Relaxed structures: Fm-3m Yb(100) on Fm-3m ScS(100)

1 cell of Yb(100) on 1 of ScS(100), with [01-1] along [011]; the film is strained by −2.7% and −2.7% in the plane and +3.9% along its normal. The learned potential PET-MAD placed the film on the substrate, for up to three pairs of terminations. DFT then relaxed up to 6 Å on each side of the interface, with the rest of the substrate held and the rest of the film rigid, and the same atoms of each slab alone.

The interface (S5Sc5Yb5), relaxed in r2SCAN+rVV10:
15
Lattice="3.6805 0 0 0 3.6805 0 0 0 38.4" pbc="T T F"
S 1.84 1.835 6.718
Sc 0 3.675 7.024
Sc 1.841 1.836 9.403
S 3.679 3.676 9.486
Sc 0 0 12.029
S 1.84 1.84 12.029
S 0 0.001 14.61
Sc 1.84 1.841 14.664
Sc 0 0.001 17.112
S 1.84 1.841 17.249
Yb 1.84 1.844 19.969
Yb 3.68 0.004 22.61
Yb 1.839 1.845 25.21
Yb 3.677 0.002 28.136
Yb 1.837 1.839 31.017

The strained slab of Fm-3m Yb(100) alone (Yb5), relaxed in r2SCAN+rVV10:
5
Lattice="3.6805 0 0 0 3.6805 0 0 0 25.6" pbc="T T F"
Yb 1.835 1.848 7.712
Yb 3.675 0.008 10.251
Yb 1.835 1.849 12.824
Yb 3.672 0.005 15.75
Yb 1.832 1.842 18.631
